Relaxed crystal structures

Zr3GaN (Cmcm), relaxed in r2SCAN:
{"group": "Cmcm", "cell": {"a": 3.399, "b": 11.408, "c": 8.849}, "sites": [["Zr", "4c", 0, 0.0509, 0.25], ["Zr", "8f", 0, 0.3729, 0.0471], ["Ga", "4c", 0, 0.7472, 0.25], ["N", "4a", 0, 0, 0]]}

Ti3GeN2 (P63/mmc), relaxed in r2SCAN:
{"group": "P6_3/mmc", "cell": {"a": 2.997, "c": 17.894}, "sites": [["Ti", "2a", 0, 0, 0], ["Ti", "4f", "1/3", "2/3", 0.1341], ["Ge", "2b", 0, 0, 0.25], ["N", "4f", "1/3", "2/3", 0.5685]]}

TiVN (P4/nmm), relaxed in r2SCAN:
{"group": "P4/nmm", "origin": 2, "cell": {"a": 3.038, "c": 7.138}, "sites": [["Ti", "2c", 0.25, 0.25, 0.1436], ["V", "2c", 0.25, 0.25, 0.5827], ["N", "2c", 0.25, 0.25, 0.8559]]}

ScZr5N6 (C2/m), relaxed in r2SCAN:
{"group": "C2/m", "cell": {"a": 5.598, "b": 9.694, "c": 5.598, "beta": 109.49}, "sites": [["Sc", "2a", 0, 0, 0], ["Zr", "2d", 0, 0.5, 0.5], ["Zr", "4g", 0, 0.3335, 0], ["Zr", "4h", 0, 0.1645, 0.5], ["N", "4i", 0.2472, 0, 0.754], ["N", "8j", 0.2478, 0.1652, 0.2492]]}

Hf2ZrN (Cmmm), relaxed in r2SCAN:
{"group": "Cmmm", "cell": {"a": 4.859, "b": 9.08, "c": 3.2}, "sites": [["Hf", "4i", 0, 0.1615, 0], ["Zr", "2c", 0.5, 0, 0.5], ["N", "2d", 0, 0, 0.5]]}

Hf2ZrN (C2221), relaxed in r2SCAN:
{"group": "C222_1", "cell": {"a": 5.553, "b": 9.776, "c": 5.215}, "sites": [["Zr", "4a", 0.3405, 0, 0], ["Hf", "8c", 0.8242, 0.1752, 0.0019], ["N", "4b", 0, 0.3328, 0.25]]}

Ti2N (P4/nmm), relaxed in r2SCAN:
{"group": "P4/nmm", "origin": 2, "cell": {"a": 3.007, "c": 8.088}, "sites": [["Ti", "2c", 0.25, 0.25, 0.1201], ["Ti", "2c", 0.25, 0.25, 0.61], ["N", "2c", 0.25, 0.25, 0.8642]]}
